Relaxed structures from a DFT study of AlCl adsorbed on Al/Co-terminated CoAl(110)

They can include metastable forms and reference structures, such as a clean host or a free molecule. Learned potentials proposed many of the starting structures, and made any amorphous part.

A slab (Al33ClCo32), relaxed in rev-vdW-DF2 with the first 32 atoms held:
66
Lattice="9.8332 0 0 -3.2777 9.2708 0 0 0 22.5" pbc="T T F"
Al 0 0 6
Co 2.458 0 6
Al 4.917 0 6
Co 7.375 0 6
Co -0.819 2.318 6
Al 1.639 2.318 6
Co 4.097 2.318 6
Al 6.555 2.318 6
Al -1.639 4.635 6
Co 0.819 4.635 6
Al 3.278 4.635 6
Co 5.736 4.635 6
Co -2.458 6.953 6
Al 0 6.953 6
Co 2.458 6.953 6
Al 4.917 6.953 6
Co 0.819 1.159 8.007
Al 3.278 1.159 8.007
Co 5.736 1.159 8.007
Al 8.194 1.159 8.007
Al 0 3.477 8.007
Co 2.458 3.477 8.007
Al 4.917 3.477 8.007
Co 7.375 3.477 8.007
Co -0.819 5.794 8.007
Al 1.639 5.794 8.007
Co 4.097 5.794 8.007
Al 6.555 5.794 8.007
Al -1.639 8.112 8.007
Co 0.819 8.112 8.007
Al 3.278 8.112 8.007
Co 5.736 8.112 8.007
Al 0.002 0.002 10.028
Co 2.451 0 10
Al 4.907 0.007 10.015
Co -0.817 2.311 10
Al 1.639 2.318 10.024
Co 4.095 2.324 10
Al 6.556 2.317 10.007
Al -1.629 4.628 10.015
Co 0.827 4.635 10
Al 3.277 4.633 10.028
Co 5.731 4.636 9.998
Co 2.461 6.949 9.999
Co -2.461 6.957 9.998
Al 0 6.953 10.007
Al 4.917 6.953 10.024
Co 4.102 9.27 9.999
Co 5.732 1.192 11.931
Co 7.38 3.442 11.93
Co -0.785 5.801 11.93
Co 0.787 8.104 11.931
Co 0.82 1.159 11.953
Co 2.459 3.476 11.953
Co 4.114 5.816 11.99
Co 5.721 8.09 11.989
Al 3.282 1.156 12.142
Al -0.003 3.479 12.142
Al 6.616 5.752 12.06
Al 3.22 8.153 12.063
Al 8.196 1.132 12.169
Al 4.916 3.503 12.17
Al 1.665 5.802 12.169
Al -1.663 8.104 12.17
Al 4.922 6.951 13.879
Cl 4.946 6.939 15.982

A slab (Al33ClCo32), relaxed in rev-vdW-DF2 with the first 32 atoms held:
66
Lattice="9.8332 0 0 -3.2777 9.2708 0 0 0 22.5" pbc="T T F"
Al 0 0 6
Co 2.458 0 6
Al 4.917 0 6
Co 7.375 0 6
Co -0.819 2.318 6
Al 1.639 2.318 6
Co 4.097 2.318 6
Al 6.555 2.318 6
Al -1.639 4.635 6
Co 0.819 4.635 6
Al 3.278 4.635 6
Co 5.736 4.635 6
Co -2.458 6.953 6
Al 0 6.953 6
Co 2.458 6.953 6
Al 4.917 6.953 6
Co 0.819 1.159 8.007
Al 3.278 1.159 8.007
Co 5.736 1.159 8.007
Al 8.194 1.159 8.007
Al 0 3.477 8.007
Co 2.458 3.477 8.007
Al 4.917 3.477 8.007
Co 7.375 3.477 8.007
Co -0.819 5.794 8.007
Al 1.639 5.794 8.007
Co 4.097 5.794 8.007
Al 6.555 5.794 8.007
Al -1.639 8.112 8.007
Co 0.819 8.112 8.007
Al 3.278 8.112 8.007
Co 5.736 8.112 8.007
Co 2.454 0.001 9.998
Co 7.383 0 10
Co -0.817 2.314 9.999
Al 1.639 2.317 10.024
Co 4.095 2.322 9.999
Al 6.555 2.318 10.008
Co 0.825 4.634 9.999
Al 3.28 4.638 10.027
Co 5.729 4.636 10
Al 8.185 4.643 10.015
Co 2.461 6.947 10
Co -2.461 6.96 10
Al 0 6.953 10.008
Al 4.917 6.954 10.024
Al 1.649 9.264 10.015
Al 6.554 9.269 10.028
Co 5.769 1.164 11.93
Co 7.342 3.472 11.931
Co -0.826 5.827 11.93
Co 0.826 8.08 11.931
Co 0.835 1.181 11.991
Co 2.444 3.457 11.988
Co 4.096 5.793 11.952
Co 5.738 8.114 11.953
Al 3.337 1.117 12.06
Al -0.059 3.519 12.061
Al 6.557 5.793 12.142
Al 3.276 8.113 12.142
Al 8.218 1.169 12.169
Al 4.893 3.467 12.169
Al 1.638 5.769 12.169
Al -1.638 8.138 12.17
Al 1.642 2.32 13.877
Cl 1.656 2.324 15.98
